Relaxed structures: I41/amd YSi2(001) on Fm-3m ScSe(100)

1 cell of YSi2(001) on 1 of ScSe(100), with [100] along [011]; the film is strained by −2.4% and −2.4% in the plane and +3.3% along its normal. The learned potential PET-MAD placed the film on the substrate, for up to three pairs of terminations. DFT then relaxed up to 6 Å on each side of the interface, with the rest of the substrate held and the rest of the film rigid, and the same atoms of each slab alone.

The interface (5 Sc, 5 Se, 8 Si and 4 Y atoms), relaxed in r2SCAN+rVV10:
22
Lattice="3.8564 0 0 0 3.8564 0 0 0 40.32" pbc="T T F"
Se 1.926 1.918 6.641
Sc 3.855 3.846 6.997
Sc 1.927 1.918 9.424
Se 3.854 3.847 9.564
Sc 0 0 12.214
Se 1.928 1.928 12.214
Sc 1.931 1.93 14.891
Se 0.002 0.002 14.973
Se 1.933 1.931 17.559
Sc 0.005 0.005 18.39
Si 0.008 1.935 20.364
Y 1.936 0.007 21.707
Si 0.008 1.935 22.706
Si 1.936 1.936 24.038
Y 0.009 0.008 25.271
Si 1.936 1.937 26.463
Si 1.941 0.011 27.792
Y 0.012 1.94 28.931
Si 1.937 0.011 30.137
Si 0.007 0.01 31.441
Y 1.935 1.937 32.615
Si 0.003 0.007 33.746

The strained slab of I41/amd YSi2(001) alone (8 Si and 4 Y atoms), relaxed in r2SCAN+rVV10:
12
Lattice="3.8564 0 0 0 3.8564 0 0 0 26.88" pbc="T T F"
Si 0.012 1.94 6.739
Y 1.94 0.012 7.856
Si 0.012 1.941 9.027
Si 1.941 1.94 10.364
Y 0.013 0.013 11.593
Si 1.941 1.941 12.771
Si 1.945 0.014 14.101
Y 0.016 1.944 15.24
Si 1.942 0.015 16.445
Si 0.012 0.014 17.75
Y 1.939 1.94 18.924
Si 0.008 0.011 20.055
